Relaxed structures: Pnma TiSi(210) on P-421m AgYTe2(001)

2 cells of TiSi(210) on 2 of AgYTe2(001), with [1-20] along [110]; the film is strained by +3.4% and +1.0% in the plane and −0.6% along its normal. The learned potential PET-MAD placed the film on the substrate, for up to three pairs of terminations. DFT then relaxed up to 6 Å on each side of the interface, with the rest of the substrate held and the rest of the film rigid, and the same atoms of each slab alone.

The interface (20 Ag, 40 Si, 40 Te, 40 Ti and 20 Y atoms), relaxed in r2SCAN+rVV10:
160
Lattice="7.1244 7.1244 0 -7.1244 7.1244 0 0 0 48" pbc="T T F"
Te -2.014 5.587 7.171
Te 5.11 5.587 7.171
Te -5.106 8.677 7.173
Te 2.019 8.677 7.173
Y -0.002 3.567 8.031
Y -0.002 10.691 8.031
Ag 0.001 0.004 8.533
Ag -3.565 3.57 8.526
Ag 3.559 3.57 8.526
Ag 0.001 7.128 8.533
Y -3.561 7.126 9.337
Y 3.564 7.126 9.337
Te -1.515 2.054 10.001
Te 1.514 5.077 10.002
Te -1.515 9.178 10.001
Te 1.514 12.202 10.002
Te -2.12 5.682 11.868
Te 5.004 5.682 11.868
Te -5.004 8.566 11.868
Te 2.12 8.566 11.868
Y 0 3.562 12.255
Y 0 10.687 12.255
Ag 0 0 13.192
Ag -3.562 3.562 13.192
Ag 3.562 3.562 13.192
Ag 0 7.124 13.192
Y -3.562 7.124 14.13
Y 3.562 7.124 14.13
Te -1.442 2.12 14.516
Te 1.442 5.004 14.516
Te -1.442 9.245 14.516
Te 1.442 12.129 14.516
Te -2.12 5.682 16.502
Te 5.004 5.682 16.502
Te -5.004 8.566 16.502
Te 2.12 8.566 16.502
Y 0 3.562 16.889
Y 0 10.687 16.889
Ag 0 0 17.826
Ag -3.562 3.562 17.826
Ag 3.562 3.562 17.826
Ag 0 7.124 17.826
Y -3.562 7.124 18.764
Y 3.562 7.124 18.764
Te -1.442 2.12 19.15
Te 1.442 5.004 19.15
Te -1.442 9.245 19.15
Te 1.442 12.129 19.15
Te -2.12 5.682 21.136
Te 5.004 5.682 21.136
Te -5.004 8.566 21.136
Te 2.12 8.566 21.136
Y 0 3.562 21.523
Y 0 10.687 21.523
Ag 0 0 22.46
Ag -3.562 3.562 22.46
Ag 3.562 3.562 22.46
Ag 0 7.124 22.46
Y -3.562 7.124 23.397
Y 3.562 7.124 23.397
Te 1.437 5.024 23.747
Te 1.461 12.123 23.748
Te -1.464 2.123 23.775
Te -1.44 9.223 23.774
Te 5.077 5.615 25.708
Te -5.073 8.646 25.705
Te -2.361 5.61 25.859
Te 2.047 8.335 25.851
Y -0.056 3.666 26.039
Y 0.096 10.635 26.041
Ag -0.039 0.06 27.055
Ag -3.506 10.652 27.063
Ag -0.252 6.939 27.162
Ag 3.358 10.422 27.211
Y 3.788 7.006 28.1
Y -3.691 7.357 28.1
Te -1.432 2.225 28.332
Te 1.539 4.994 28.309
Te -1.34 9.25 28.333
Te 1.421 12.234 28.312
Si -2.127 4.508 30.331
Si 4.453 5.024 30.261
Si -5.674 8.026 30.26
Si 0.935 8.571 30.332
Ti 2.375 3.357 30.55
Ti -1.161 6.96 30.581
Ti 3.386 9.538 30.581
Ti -0.217 13.073 30.55
Ti -4.301 5.643 31.002
Ti 2.069 6.396 31
Si 4.571 7.289 31.047
Si -3.41 8.145 31.047
Ti -0.718 2.094 31.056
Si 0.124 4.587 31.059
Ti -1.481 9.98 31.057
Si 1.012 10.823 31.061
Si -0.072 6.281 32.772
Si 6.284 7.071 32.764
Si -3.628 9.858 32.763
Si 2.707 10.627 32.773
Ti -1.914 4.376 32.942
Ti 4.369 5.24 32.896
Ti -5.458 7.943 32.896
Ti 0.8 8.785 32.942
Ti 1.324 4.024 33.38
Ti -2.237 7.588 33.375
Ti 4.014 8.462 33.376
Ti 0.45 12.023 33.382
Si -4.173 5.777 33.542
Si 2.202 6.525 33.542
Si -0.606 2.214 33.563
Si -1.361 10.093 33.565
Si 1.131 1.897 35.177
Si -2.438 5.464 35.186
Si 1.889 8.26 35.186
Si -1.678 11.829 35.177
Ti 0.066 6.338 35.321
Ti 6.317 7.209 35.323
Ti -3.497 9.9 35.321
Ti 2.755 10.771 35.323
Ti -1.13 3.307 35.8
Ti 3.299 5.999 35.8
Ti -4.692 6.869 35.8
Ti -0.264 9.562 35.8
Si 1.376 4.189 35.943
Si -2.186 7.751 35.943
Si 4.166 8.512 35.947
Si 0.603 12.074 35.947
Si 3.088 3.825 37.562
Si -0.474 7.387 37.562
Si 3.812 10.229 37.562
Si 0.25 13.791 37.562
Ti 1.133 2.05 37.74
Ti -2.43 5.612 37.74
Ti 2.037 8.271 37.742
Ti -1.526 11.834 37.742
Ti 0.815 5.242 38.229
Ti 5.229 7.951 38.231
Ti -2.747 8.804 38.229
Ti 1.667 11.513 38.231
Si -1.048 3.367 38.327
Si 3.352 6.092 38.326
Si -4.61 6.929 38.327
Si -0.21 9.654 38.326
Ti 3.076 3.942 40.053
Ti -0.486 7.504 40.053
Ti 3.928 10.217 40.052
Ti 0.366 13.779 40.052
Si -1.323 4.986 40.187
Si 4.969 5.818 40.184
Si -4.885 8.548 40.187
Si 1.407 9.38 40.184
Ti 0.041 2.716 40.456
Ti -3.521 6.278 40.456
Ti 2.698 7.183 40.453
Ti -0.864 10.745 40.453
Si 0.962 5.27 40.865
Si 5.253 8.105 40.865
Si -2.6 8.832 40.865
Si 1.691 11.668 40.865

The strained slab of Pnma TiSi(210) alone (40 Si and 40 Ti atoms), relaxed in r2SCAN+rVV10:
80
Lattice="7.1244 7.1244 0 -7.1244 7.1244 0 0 0 24" pbc="T T F"
Si -2.117 4.32 6.71
Si 4.308 5.021 6.711
Si -5.679 7.883 6.71
Si 0.746 8.583 6.711
Ti 2.373 3.301 7.088
Ti -1.189 6.864 7.088
Ti 3.289 9.51 7.089
Ti -0.274 13.072 7.089
Si 0.186 4.59 7.349
Si -3.376 8.152 7.349
Si 4.578 7.323 7.35
Si 1.015 10.886 7.35
Ti -0.663 2.073 7.501
Ti -4.225 5.635 7.501
Ti 2.06 6.474 7.501
Ti -1.502 10.037 7.501
Si -0.07 6.218 9.214
Si 6.205 7.068 9.215
Si -3.632 9.78 9.214
Si 2.643 10.63 9.215
Ti -1.938 4.336 9.34
Ti 4.323 5.199 9.341
Ti -5.5 7.898 9.34
Ti 0.761 8.761 9.341
Ti 1.316 3.976 9.8
Ti -2.246 7.539 9.8
Ti 3.964 8.454 9.802
Ti 0.402 12.016 9.802
Si -0.641 2.197 10.002
Si -4.203 5.759 10.002
Si 2.184 6.495 10.003
Si -1.379 10.058 10.003
Si 1.09 1.853 11.617
Si -2.473 5.415 11.617
Si 1.84 8.225 11.617
Si -1.722 11.787 11.617
Ti 0.02 6.292 11.76
Ti 6.272 7.163 11.762
Ti -3.542 9.854 11.76
Ti 2.709 10.725 11.762
Ti -1.176 3.261 12.239
Ti 3.253 5.953 12.239
Ti -4.738 6.823 12.239
Ti -0.309 9.515 12.239
Si 1.33 4.143 12.382
Si -2.232 7.705 12.382
Si 4.12 8.466 12.386
Si 0.558 12.028 12.386
Si 3.042 3.779 14.001
Si -0.52 7.341 14.001
Si 3.766 10.183 14
Si 0.204 13.745 14
Ti 1.087 2.004 14.179
Ti -2.475 5.566 14.179
Ti 1.991 8.225 14.181
Ti -1.571 11.787 14.181
Ti 0.769 5.196 14.668
Ti 5.183 7.905 14.67
Ti -2.793 8.758 14.668
Ti 1.621 11.467 14.67
Si -1.094 3.321 14.765
Si 3.306 6.046 14.765
Si -4.656 6.883 14.765
Si -0.256 9.608 14.765
Ti 3.03 3.896 16.492
Ti -0.532 7.458 16.492
Ti 3.882 10.171 16.491
Ti 0.32 13.733 16.491
Si -1.369 4.94 16.626
Si 4.923 5.772 16.623
Si -4.931 8.502 16.626
Si 1.361 9.334 16.623
Ti -0.004 2.67 16.894
Ti -3.567 6.232 16.894
Ti 2.652 7.137 16.892
Ti -0.91 10.699 16.892
Si 0.916 5.224 17.304
Si 5.208 8.059 17.303
Si -2.646 8.786 17.304
Si 1.645 11.622 17.303
